Relaxed structures from a DFT study of RuO4 adsorbed on Ru(0001) precovered with 11.8 H per nm²

They can include metastable forms and reference structures, such as a clean host or a free molecule. Learned potentials proposed many of the starting structures, and made any amorphous part.

A slab (H12Ru64), relaxed in rev-vdW-DF2 with the first 32 atoms held:
76
Lattice="10.8425 0 0 -5.4212 9.3898 0 0 0 22.5" pbc="T T F"
Ru 0 1.565 6
Ru 2.711 1.565 6
Ru 5.421 1.565 6
Ru 8.132 1.565 6
Ru -1.355 3.912 6
Ru 1.355 3.912 6
Ru 4.066 3.912 6
Ru 6.777 3.912 6
Ru -2.711 6.26 6
Ru 0 6.26 6
Ru 2.711 6.26 6
Ru 5.421 6.26 6
Ru -4.066 8.607 6
Ru -1.355 8.607 6
Ru 1.355 8.607 6
Ru 4.066 8.607 6
Ru 1.355 0.783 8.138
Ru 4.066 0.783 8.138
Ru 6.777 0.783 8.138
Ru 9.487 0.783 8.138
Ru 0 3.13 8.138
Ru 2.711 3.13 8.138
Ru 5.421 3.13 8.138
Ru 8.132 3.13 8.138
Ru -1.355 5.477 8.138
Ru 1.355 5.477 8.138
Ru 4.066 5.477 8.138
Ru 6.777 5.477 8.138
Ru -2.711 7.825 8.138
Ru 0 7.825 8.138
Ru 2.711 7.825 8.138
Ru 5.421 7.825 8.138
Ru 0.008 1.567 10.248
Ru 0.007 6.26 10.248
Ru 2.716 1.555 10.26
Ru 5.426 1.561 10.259
Ru 8.139 1.558 10.26
Ru -1.348 3.909 10.255
Ru 1.36 3.907 10.255
Ru 4.07 3.906 10.266
Ru 6.781 3.909 10.266
Ru -2.704 6.258 10.267
Ru 2.714 6.255 10.267
Ru 5.427 6.257 10.267
Ru -4.056 8.607 10.261
Ru -1.349 8.606 10.255
Ru 1.361 8.604 10.255
Ru 4.071 8.606 10.262
Ru 1.33 0.792 12.33
Ru 9.523 0.796 12.327
Ru 0.005 3.119 12.306
Ru 2.686 3.123 12.35
Ru 8.164 3.125 12.349
Ru -1.334 5.448 12.349
Ru 5.426 7.84 12.349
Ru 4.055 0.792 12.381
Ru 6.8 0.792 12.38
Ru 5.426 3.134 12.379
Ru 1.344 5.449 12.351
Ru 4.074 5.473 12.379
Ru 6.778 5.474 12.379
Ru -2.726 7.829 12.382
Ru 0.006 7.803 12.375
Ru 2.738 7.83 12.382
H 2.701 0.013 13.413
H 8.155 0.015 13.41
H 4.048 2.33 13.416
H 6.806 2.331 13.415
H -2.654 4.668 13.417
H 2.662 4.667 13.417
H 5.429 4.685 13.435
H -1.333 7.032 13.402
H 1.344 7.031 13.402
H -4.052 7.064 13.427
H 4.064 7.065 13.426
H 0.005 9.38 13.395

A slab (H12Ru64), relaxed in rev-vdW-DF2 with the first 32 atoms held:
76
Lattice="10.8425 0 0 -5.4212 9.3898 0 0 0 22.5" pbc="T T F"
Ru 0 1.565 6
Ru 2.711 1.565 6
Ru 5.421 1.565 6
Ru 8.132 1.565 6
Ru -1.355 3.912 6
Ru 1.355 3.912 6
Ru 4.066 3.912 6
Ru 6.777 3.912 6
Ru -2.711 6.26 6
Ru 0 6.26 6
Ru 2.711 6.26 6
Ru 5.421 6.26 6
Ru -4.066 8.607 6
Ru -1.355 8.607 6
Ru 1.355 8.607 6
Ru 4.066 8.607 6
Ru 1.355 0.783 8.138
Ru 4.066 0.783 8.138
Ru 6.777 0.783 8.138
Ru 9.487 0.783 8.138
Ru 0 3.13 8.138
Ru 2.711 3.13 8.138
Ru 5.421 3.13 8.138
Ru 8.132 3.13 8.138
Ru -1.355 5.477 8.138
Ru 1.355 5.477 8.138
Ru 4.066 5.477 8.138
Ru 6.777 5.477 8.138
Ru -2.711 7.825 8.138
Ru 0 7.825 8.138
Ru 2.711 7.825 8.138
Ru 5.421 7.825 8.138
Ru 2.714 1.565 10.245
Ru 4.073 3.909 10.248
Ru 2.713 6.258 10.248
Ru 5.428 6.256 10.248
Ru -4.064 8.604 10.245
Ru 0.003 1.563 10.266
Ru 5.423 1.562 10.259
Ru 8.139 1.562 10.26
Ru -1.35 3.908 10.26
Ru 1.362 3.914 10.272
Ru 6.78 3.91 10.271
Ru -2.707 6.261 10.259
Ru 0.005 6.256 10.252
Ru -1.351 8.604 10.276
Ru 1.361 8.605 10.252
Ru 4.068 8.6 10.273
Ru 1.391 0.763 12.347
Ru 4.045 0.794 12.333
Ru -2.732 7.837 12.333
Ru 6.768 0.774 12.377
Ru 9.487 0.781 12.38
Ru 0.001 3.13 12.38
Ru 2.736 3.098 12.35
Ru 5.407 3.118 12.353
Ru 8.137 3.127 12.38
Ru -1.353 5.489 12.378
Ru 1.351 5.5 12.352
Ru 4.072 5.474 12.374
Ru 6.78 5.495 12.352
Ru 0.011 7.819 12.354
Ru 2.689 7.817 12.352
Ru 5.462 7.819 12.35
H -1.346 2.341 13.434
H 1.402 2.325 13.405
H 6.761 2.34 13.41
H -2.711 4.711 13.411
H 0.008 4.718 13.421
H 2.731 4.698 13.388
H 5.393 4.712 13.414
H 4.074 7.023 13.389
H -1.357 7.051 13.404
H -5.378 9.363 13.404
H -0.008 9.387 13.405
H 2.695 9.369 13.422

A slab (H12Ru64), relaxed in rev-vdW-DF2 with the first 32 atoms held:
76
Lattice="10.8425 0 0 -5.4212 9.3898 0 0 0 22.5" pbc="T T F"
Ru 0 1.565 6
Ru 2.711 1.565 6
Ru 5.421 1.565 6
Ru 8.132 1.565 6
Ru -1.355 3.912 6
Ru 1.355 3.912 6
Ru 4.066 3.912 6
Ru 6.777 3.912 6
Ru -2.711 6.26 6
Ru 0 6.26 6
Ru 2.711 6.26 6
Ru 5.421 6.26 6
Ru -4.066 8.607 6
Ru -1.355 8.607 6
Ru 1.355 8.607 6
Ru 4.066 8.607 6
Ru 1.355 0.783 8.138
Ru 4.066 0.783 8.138
Ru 6.777 0.783 8.138
Ru 9.487 0.783 8.138
Ru 0 3.13 8.138
Ru 2.711 3.13 8.138
Ru 5.421 3.13 8.138
Ru 8.132 3.13 8.138
Ru -1.355 5.477 8.138
Ru 1.355 5.477 8.138
Ru 4.066 5.477 8.138
Ru 6.777 5.477 8.138
Ru -2.711 7.825 8.138
Ru 0 7.825 8.138
Ru 2.711 7.825 8.138
Ru 5.421 7.825 8.138
Ru -1.349 3.909 10.242
Ru 1.361 8.604 10.241
Ru 0.008 1.56 10.264
Ru 2.717 1.561 10.268
Ru 5.429 1.563 10.256
Ru 8.131 1.565 10.255
Ru 1.364 3.908 10.264
Ru 4.071 3.909 10.263
Ru 6.782 3.907 10.256
Ru -2.703 6.258 10.255
Ru -0.001 6.261 10.255
Ru 2.718 6.255 10.264
Ru 5.428 6.256 10.268
Ru -4.061 8.604 10.263
Ru -1.35 8.602 10.256
Ru 4.074 8.603 10.264
Ru 4.07 0.78 12.345
Ru 6.792 0.767 12.348
Ru 9.487 0.783 12.321
Ru -0.01 3.136 12.348
Ru 8.153 3.124 12.348
Ru -1.34 5.462 12.347
Ru 1.355 5.478 12.321
Ru 6.78 5.475 12.345
Ru 0.021 7.82 12.348
Ru 2.701 7.831 12.349
Ru 1.341 0.797 12.384
Ru 2.691 3.135 12.383
Ru 5.443 3.118 12.375
Ru 4.052 5.493 12.383
Ru -2.688 7.812 12.375
Ru 5.401 7.83 12.383
H 10.834 0.007 13.427
H 4.093 2.34 13.406
H 6.804 2.332 13.423
H 1.338 2.357 13.439
H -1.349 3.909 13.449
H 2.699 4.7 13.427
H 5.443 4.675 13.407
H -4.039 7.034 13.406
H -1.328 7.027 13.424
H 4.047 7.054 13.436
H -2.692 9.371 13.406
H 1.364 8.602 13.452

A slab (H12Ru64), relaxed in rev-vdW-DF2 with the first 32 atoms held:
76
Lattice="10.8425 0 0 -5.4212 9.3898 0 0 0 22.5" pbc="T T F"
Ru 0 1.565 6
Ru 2.711 1.565 6
Ru 5.421 1.565 6
Ru 8.132 1.565 6
Ru -1.355 3.912 6
Ru 1.355 3.912 6
Ru 4.066 3.912 6
Ru 6.777 3.912 6
Ru -2.711 6.26 6
Ru 0 6.26 6
Ru 2.711 6.26 6
Ru 5.421 6.26 6
Ru -4.066 8.607 6
Ru -1.355 8.607 6
Ru 1.355 8.607 6
Ru 4.066 8.607 6
Ru 1.355 0.783 8.138
Ru 4.066 0.783 8.138
Ru 6.777 0.783 8.138
Ru 9.487 0.783 8.138
Ru 0 3.13 8.138
Ru 2.711 3.13 8.138
Ru 5.421 3.13 8.138
Ru 8.132 3.13 8.138
Ru -1.355 5.477 8.138
Ru 1.355 5.477 8.138
Ru 4.066 5.477 8.138
Ru 6.777 5.477 8.138
Ru -2.711 7.825 8.138
Ru 0 7.825 8.138
Ru 2.711 7.825 8.138
Ru 5.421 7.825 8.138
Ru -2.704 6.253 10.246
Ru 0.006 1.562 10.258
Ru 2.715 1.568 10.262
Ru 5.427 1.56 10.252
Ru 8.137 1.563 10.256
Ru -1.353 3.91 10.271
Ru 1.36 3.906 10.252
Ru 4.074 3.906 10.259
Ru 6.785 3.914 10.258
Ru 0.007 6.256 10.262
Ru 2.716 6.258 10.251
Ru 5.42 6.255 10.256
Ru -4.06 8.606 10.262
Ru -1.352 8.602 10.26
Ru 1.358 8.607 10.269
Ru 4.073 8.603 10.265
Ru 1.365 5.469 12.348
Ru 6.796 5.49 12.347
Ru -2.705 7.798 12.327
Ru 1.357 0.756 12.38
Ru 4.087 0.765 12.378
Ru 6.782 0.807 12.353
Ru 9.473 0.785 12.379
Ru 0.023 3.134 12.378
Ru 5.436 3.121 12.351
Ru 8.111 3.116 12.356
Ru 2.715 3.157 12.353
Ru -1.362 5.513 12.355
Ru 4.059 5.467 12.35
Ru -0.02 7.811 12.355
Ru 2.717 7.808 12.377
Ru 5.443 7.818 12.351
H 5.411 0.009 13.424
H 8.132 0.006 13.414
H -1.356 2.348 13.408
H 1.368 2.358 13.415
H 4.08 2.353 13.397
H -2.726 4.726 13.414
H 0.009 4.699 13.403
H 5.428 4.695 13.39
H 1.36 7.021 13.409
H 4.076 7.015 13.413
H -5.409 9.379 13.419
H -2.703 9.37 13.407

A slab (H12O4Ru65), relaxed in rev-vdW-DF2 with the first 32 atoms held:
81
Lattice="10.8425 0 0 -5.4212 9.3898 0 0 0 25" pbc="T T F"
Ru 0 1.565 6
Ru 2.711 1.565 6
Ru 5.421 1.565 6
Ru 8.132 1.565 6
Ru -1.355 3.912 6
Ru 1.355 3.912 6
Ru 4.066 3.912 6
Ru 6.777 3.912 6
Ru -2.711 6.26 6
Ru 0 6.26 6
Ru 2.711 6.26 6
Ru 5.421 6.26 6
Ru -4.066 8.607 6
Ru -1.355 8.607 6
Ru 1.355 8.607 6
Ru 4.066 8.607 6
Ru 1.355 0.783 8.138
Ru 4.066 0.783 8.138
Ru 6.777 0.783 8.138
Ru 9.487 0.783 8.138
Ru 0 3.13 8.138
Ru 2.711 3.13 8.138
Ru 5.421 3.13 8.138
Ru 8.132 3.13 8.138
Ru -1.355 5.477 8.138
Ru 1.355 5.477 8.138
Ru 4.066 5.477 8.138
Ru 6.777 5.477 8.138
Ru -2.711 7.825 8.138
Ru 0 7.825 8.138
Ru 2.711 7.825 8.138
Ru 5.421 7.825 8.138
Ru 8.143 1.509 10.224
Ru -1.325 3.926 10.189
Ru 6.737 3.943 10.227
Ru 0.003 1.554 10.284
Ru 2.714 1.565 10.258
Ru 5.424 1.561 10.268
Ru 1.367 3.905 10.255
Ru 4.079 3.912 10.271
Ru -2.713 6.263 10.284
Ru 0.002 6.265 10.256
Ru 2.716 6.259 10.254
Ru 5.432 6.256 10.257
Ru -4.064 8.603 10.268
Ru -1.349 8.605 10.259
Ru 1.368 8.611 10.273
Ru 4.071 8.613 10.258
Ru 8.151 3.136 12.113
Ru 1.402 5.503 12.325
Ru 1.368 0.789 12.371
Ru 4.021 0.752 12.374
Ru 2.718 3.135 12.373
Ru -0.001 3.206 12.371
Ru -1.289 5.437 12.369
Ru 4.075 5.493 12.364
Ru -2.695 7.828 12.379
Ru 0.013 7.821 12.375
Ru 2.732 7.819 12.37
Ru 5.438 7.826 12.376
Ru 6.756 0.854 12.459
Ru 5.478 3.061 12.466
Ru 9.483 0.845 12.56
Ru 6.831 5.438 12.562
H 4.012 2.314 13.41
H 1.335 2.363 13.398
H 5.26 4.631 13.406
H 2.714 4.678 13.414
H -1.353 7.015 13.401
H -4.061 7.131 13.431
H 1.349 7.051 13.419
H 4.102 7.066 13.435
H 2.57 9.27 13.414
H -5.347 9.351 13.423
H -2.701 9.388 13.444
H -0.057 9.362 13.407
O 6.562 2.222 14.015
O -0.811 4.221 13.978
O 9.229 1.621 14.315
O 7.389 4.834 14.312
Ru 8.312 3.228 14.478

A slab (H12O4Ru65), relaxed in rev-vdW-DF2 with the first 32 atoms held:
81
Lattice="10.8425 0 0 -5.4212 9.3898 0 0 0 25" pbc="T T F"
Ru 0 1.565 6
Ru 2.711 1.565 6
Ru 5.421 1.565 6
Ru 8.132 1.565 6
Ru -1.355 3.912 6
Ru 1.355 3.912 6
Ru 4.066 3.912 6
Ru 6.777 3.912 6
Ru -2.711 6.26 6
Ru 0 6.26 6
Ru 2.711 6.26 6
Ru 5.421 6.26 6
Ru -4.066 8.607 6
Ru -1.355 8.607 6
Ru 1.355 8.607 6
Ru 4.066 8.607 6
Ru 1.355 0.783 8.138
Ru 4.066 0.783 8.138
Ru 6.777 0.783 8.138
Ru 9.487 0.783 8.138
Ru 0 3.13 8.138
Ru 2.711 3.13 8.138
Ru 5.421 3.13 8.138
Ru 8.132 3.13 8.138
Ru -1.355 5.477 8.138
Ru 1.355 5.477 8.138
Ru 4.066 5.477 8.138
Ru 6.777 5.477 8.138
Ru -2.711 7.825 8.138
Ru 0 7.825 8.138
Ru 2.711 7.825 8.138
Ru 5.421 7.825 8.138
Ru 2.689 1.578 10.242
Ru 5.451 1.578 10.238
Ru 2.708 6.253 10.248
Ru 5.433 6.253 10.248
Ru -1.352 8.575 10.238
Ru 4.071 8.613 10.248
Ru 0.008 1.561 10.274
Ru 8.129 1.562 10.274
Ru -1.352 3.91 10.253
Ru 1.363 3.907 10.274
Ru 4.071 3.92 10.257
Ru 6.777 3.908 10.274
Ru -2.706 6.262 10.274
Ru 0.001 6.264 10.274
Ru -4.07 8.599 10.256
Ru 1.364 8.602 10.258
Ru 4.073 0.779 12.2
Ru 4.068 5.535 12.344
Ru 2.76 7.797 12.338
Ru 5.373 7.795 12.344
Ru 1.397 0.742 12.412
Ru 6.742 0.75 12.407
Ru 9.495 0.76 12.378
Ru -0.016 3.139 12.374
Ru 2.766 3.114 12.412
Ru 5.375 3.113 12.413
Ru 8.154 3.141 12.376
Ru -1.354 5.453 12.376
Ru 1.379 5.482 12.378
Ru 6.767 5.483 12.376
Ru -2.719 7.874 12.413
Ru 0.011 7.871 12.407
H 9.489 2.322 13.423
H 1.335 2.359 13.375
H 6.801 2.366 13.383
H 0.022 4.707 13.423
H 2.727 4.736 13.411
H 5.406 4.732 13.404
H 8.121 4.702 13.428
H -1.36 7.012 13.384
H 1.389 7.033 13.4
H 6.736 7.037 13.405
H 2.735 9.366 13.4
H 5.394 9.355 13.411
O 4.066 2.386 13.943
O -2.746 9.369 13.944
O 0.026 9.373 13.935
Ru 4.063 0.782 15.044
O 4.052 0.785 16.708

A slab (H12O4Ru65), relaxed in rev-vdW-DF2 with the first 32 atoms held:
81
Lattice="10.8425 0 0 -5.4212 9.3898 0 0 0 25" pbc="T T F"
Ru 0 1.565 6
Ru 2.711 1.565 6
Ru 5.421 1.565 6
Ru 8.132 1.565 6
Ru -1.355 3.912 6
Ru 1.355 3.912 6
Ru 4.066 3.912 6
Ru 6.777 3.912 6
Ru -2.711 6.26 6
Ru 0 6.26 6
Ru 2.711 6.26 6
Ru 5.421 6.26 6
Ru -4.066 8.607 6
Ru -1.355 8.607 6
Ru 1.355 8.607 6
Ru 4.066 8.607 6
Ru 1.355 0.783 8.138
Ru 4.066 0.783 8.138
Ru 6.777 0.783 8.138
Ru 9.487 0.783 8.138
Ru 0 3.13 8.138
Ru 2.711 3.13 8.138
Ru 5.421 3.13 8.138
Ru 8.132 3.13 8.138
Ru -1.355 5.477 8.138
Ru 1.355 5.477 8.138
Ru 4.066 5.477 8.138
Ru 6.777 5.477 8.138
Ru -2.711 7.825 8.138
Ru 0 7.825 8.138
Ru 2.711 7.825 8.138
Ru 5.421 7.825 8.138
Ru 8.123 1.506 10.221
Ru -0.001 1.566 10.247
Ru -1.308 3.949 10.22
Ru 0.009 6.256 10.248
Ru -1.347 8.602 10.248
Ru 1.363 8.602 10.248
Ru 2.711 1.575 10.251
Ru 5.429 1.569 10.261
Ru 1.351 3.916 10.271
Ru 4.087 3.899 10.269
Ru 6.742 3.932 10.265
Ru 5.444 6.248 10.268
Ru -2.711 6.252 10.261
Ru 2.718 6.256 10.279
Ru -4.074 8.602 10.251
Ru 4.06 8.609 10.27
Ru 8.277 3.046 12.166
Ru 1.355 0.783 12.358
Ru 4.013 0.778 12.351
Ru 6.732 0.815 12.447
Ru 9.473 0.838 12.41
Ru -0.056 3.115 12.41
Ru 2.71 3.12 12.374
Ru -1.406 5.499 12.447
Ru 1.351 5.487 12.377
Ru 4.07 5.475 12.359
Ru -0.002 7.827 12.37
Ru 2.699 7.824 12.377
Ru 5.431 7.83 12.375
Ru -2.734 7.873 12.351
Ru 5.41 3.12 12.593
Ru 6.78 5.492 12.593
H 2.692 0.011 13.426
H 10.811 0 13.401
H 1.339 2.374 13.401
H 0.009 4.721 13.402
H 2.68 4.659 13.411
H 1.33 7.058 13.431
H 4.083 7.088 13.41
H -1.327 7.168 13.389
H -0.094 9.303 13.39
H 2.694 9.37 13.402
H 3.893 2.295 13.471
H -4.108 7.219 13.472
O 9.278 2.469 13.821
O 5.582 4.602 14.037
O 6.302 1.939 14.107
O -2.593 5.31 14.108
Ru 7.346 3.584 14.27

A slab (H12O4Ru65), relaxed in rev-vdW-DF2 with the first 32 atoms held:
81
Lattice="10.8425 0 0 -5.4212 9.3898 0 0 0 25" pbc="T T F"
Ru 0 1.565 6
Ru 2.711 1.565 6
Ru 5.421 1.565 6
Ru 8.132 1.565 6
Ru -1.355 3.912 6
Ru 1.355 3.912 6
Ru 4.066 3.912 6
Ru 6.777 3.912 6
Ru -2.711 6.26 6
Ru 0 6.26 6
Ru 2.711 6.26 6
Ru 5.421 6.26 6
Ru -4.066 8.607 6
Ru -1.355 8.607 6
Ru 1.355 8.607 6
Ru 4.066 8.607 6
Ru 1.355 0.783 8.138
Ru 4.066 0.783 8.138
Ru 6.777 0.783 8.138
Ru 9.487 0.783 8.138
Ru 0 3.13 8.138
Ru 2.711 3.13 8.138
Ru 5.421 3.13 8.138
Ru 8.132 3.13 8.138
Ru -1.355 5.477 8.138
Ru 1.355 5.477 8.138
Ru 4.066 5.477 8.138
Ru 6.777 5.477 8.138
Ru -2.711 7.825 8.138
Ru 0 7.825 8.138
Ru 2.711 7.825 8.138
Ru 5.421 7.825 8.138
Ru 8.143 1.575 10.248
Ru 0.005 6.261 10.237
Ru -1.359 8.611 10.247
Ru 1.374 8.612 10.243
Ru -0.006 1.553 10.275
Ru 2.711 1.564 10.252
Ru 5.425 1.576 10.254
Ru -1.373 3.911 10.257
Ru 1.383 3.914 10.256
Ru 4.072 3.921 10.253
Ru 6.787 3.922 10.253
Ru -2.711 6.257 10.257
Ru 2.719 6.254 10.264
Ru 5.427 6.272 10.271
Ru -4.071 8.607 10.268
Ru 4.073 8.611 10.266
Ru 4.1 0.763 12.346
Ru 0.013 3.361 12.293
Ru -1.372 5.506 12.336
Ru 1.377 5.491 12.344
Ru 0.004 7.798 12.346
Ru 6.778 0.742 12.352
Ru 1.457 0.803 12.409
Ru 2.72 3.117 12.431
Ru 5.429 3.137 12.37
Ru 8.18 3.099 12.443
Ru 4.064 5.484 12.375
Ru 6.8 5.495 12.376
Ru 2.683 7.847 12.38
Ru -2.706 7.872 12.386
Ru 5.424 7.92 12.45
Ru 9.427 0.748 12.537
H 5.424 0.016 13.385
H 6.659 2.325 13.379
H 4.213 2.359 13.407
H 2.733 4.673 13.424
H 5.438 4.691 13.412
H 8.126 4.681 13.42
H 1.344 7.026 13.408
H 4.012 7.016 13.398
H -4.039 7.083 13.425
H -1.348 7.053 13.403
H -2.43 9.146 13.535
H 2.345 9.135 13.549
O 1.989 1.886 14.025
O 8.891 1.996 14.053
O 5.024 9.246 14.052
Ru 0.033 1.885 14.225
O 0.076 3.811 14.181
